Relaxed surfaces of K2Na2ZnAs2 (R-3m)

Miller indices refer to the conventional cell with roughly a = 5.6 Å, c = 25.2 Å. A slab's termination, or an adsorbate's site, needn't be the most stable one. Unless it was free, the lattice is the bulk crystal's, which may come from another functional.

A (10-11) slab (6 As, 6 K, 6 Na and 3 Zn atoms), relaxed in r2SCAN+rVV10:
21
Lattice="5.4862 0 0 -2.7431 8.436 0 0 0 28.5231" pbc="T T F"
K 2.743 1.573 7.612
Na 0 5.056 9.096
As 0 2.179 9.284
Zn 2.743 8.332 9.465
As 2.743 6.117 10.011
Na 2.743 3.328 10.735
K 0 7.627 11.319
K 0 1.899 12.528
Na 2.743 5.961 13.217
As 2.743 3.14 13.922
Zn 2.743 0.892 14.262
As 0 7.08 14.601
Na 0 4.259 15.306
K 2.743 8.321 15.995
K 2.743 2.593 17.204
Na 0 6.892 17.788
As 0 4.103 18.512
Zn 0 1.888 19.059
As 2.743 8.041 19.239
Na 2.743 5.164 19.427
K 2.743 0.211 20.912

A (0001) slab (4 As, 4 K, 4 Na and 2 Zn atoms), relaxed in r2SCAN+rVV10:
14
Lattice="5.4862 0 0 -2.7431 4.7512 0 0 0 30.0791" pbc="T T F"
Na 0 0 7.981
As 0 3.167 8.587
K 2.743 1.584 9.613
Zn 0 3.167 10.88
K 0 0 12.349
As 0 3.167 13.169
Na 2.743 1.584 14.027
Na 0 3.167 16.052
As 2.743 1.584 16.91
K 0 0 17.731
Zn 2.743 1.584 19.199
K 0 3.167 20.466
As 2.743 1.584 21.492
Na 0 0 22.098

A (11-20) slab (8 As, 8 K, 8 Na and 4 Zn atoms), relaxed in r2SCAN+rVV10 with the first 14 atoms held:
28
Lattice="8.8708 0 0 -3.393 8.8759 0 0 0 23.7893" pbc="T T F"
K 7.015 0.986 10.523
Na 2.346 2.592 10.523
As 5.044 3.624 10.523
Zn -1.696 4.438 10.523
As 0.433 5.252 10.523
Na 3.132 6.284 10.523
K -1.537 7.89 10.523
Zn 0 0 13.266
As 2.13 0.814 13.266
Na 4.829 1.846 13.266
K 0.159 3.452 13.266
K 5.319 5.424 13.266
Na 0.649 7.03 13.266
As 3.348 8.062 13.266
K 0.425 3.47 7.612
K 5.053 5.406 7.612
Zn 0 0 7.776
As 2.135 0.823 7.93
As 3.343 8.053 7.93
Na 4.855 1.538 8.112
Na 0.623 7.338 8.112
Na 2.32 2.9 15.677
Na 3.158 5.976 15.677
As 5.039 3.615 15.859
As 0.439 5.261 15.859
Zn -1.696 4.438 16.013
K 6.749 0.968 16.177
K -1.271 7.908 16.177
